Relaxed crystal structures

Hg3ZnTe4 (I-42m), relaxed in r2SCAN+rVV10:
{"group": "I-42m", "cell": {"a": 6.412, "c": 12.804}, "sites": [["Hg", "2a", 0, 0, 0], ["Hg", "4d", 0, 0.5, 0.25], ["Zn", "2b", 0, 0, 0.5], ["Te", "8i", 0.2372, 0.2372, 0.3805]]}

HgZn2Te3 (Cc), relaxed in r2SCAN+rVV10:
{"group": "Cc", "cell": {"a": 7.609, "b": 13.22, "c": 7.603, "beta": 109.23}, "sites": [["Hg", "4a", 0, 0.0868, 0], ["Zn", "4a", 0.0021, 0.2538, 0.5027], ["Zn", "4a", 0.0018, 0.417, 0.0013], ["Te", "4a", 0.1088, 0.418, 0.3689], ["Te", "4a", 0.1344, 0.2604, 0.871], ["Te", "4a", 0.1372, 0.0925, 0.3911]]}

HgCd4Te5 (R3m), relaxed in r2SCAN+rVV10:
{"group": "R3m", "cell": {"a": 4.61, "c": 56.435}, "sites": [["Hg", "3a", 0, 0, 0], ["Cd", "3a", 0, 0, 0.2], ["Cd", "3a", 0, 0, 0.3999], ["Cd", "3a", 0, 0, 0.5999], ["Cd", "3a", 0, 0, 0.8], ["Te", "3a", 0, 0, 0.0501], ["Te", "3a", 0, 0, 0.25], ["Te", "3a", 0, 0, 0.45], ["Te", "3a", 0, 0, 0.6499], ["Te", "3a", 0, 0, 0.85]]}

HgCd4Te5 (I-4), relaxed in r2SCAN+rVV10:
{"group": "I-4", "cell": {"a": 10.306, "c": 6.52}, "sites": [["Hg", "2a", 0, 0, 0], ["Cd", "8g", 0.1999, 0.3999, -0.0004], ["Te", "8g", 0.1002, 0.2005, 0.2507], ["Te", "2d", 0, 0.5, 0.75]]}

HgBe2Te3 (Cc), relaxed in r2SCAN+rVV10:
{"group": "Cc", "cell": {"a": 7.224, "b": 12.605, "c": 7.185, "beta": 108.56}, "sites": [["Hg", "4a", 0, 0.0864, 0], ["Be", "4a", 0.0064, 0.2576, 0.511], ["Be", "4a", 0.0031, 0.4162, 0.0089], ["Te", "4a", 0.0934, 0.4201, 0.37], ["Te", "4a", 0.1456, 0.2697, 0.8745], ["Te", "4a", 0.1517, 0.1039, 0.409]]}
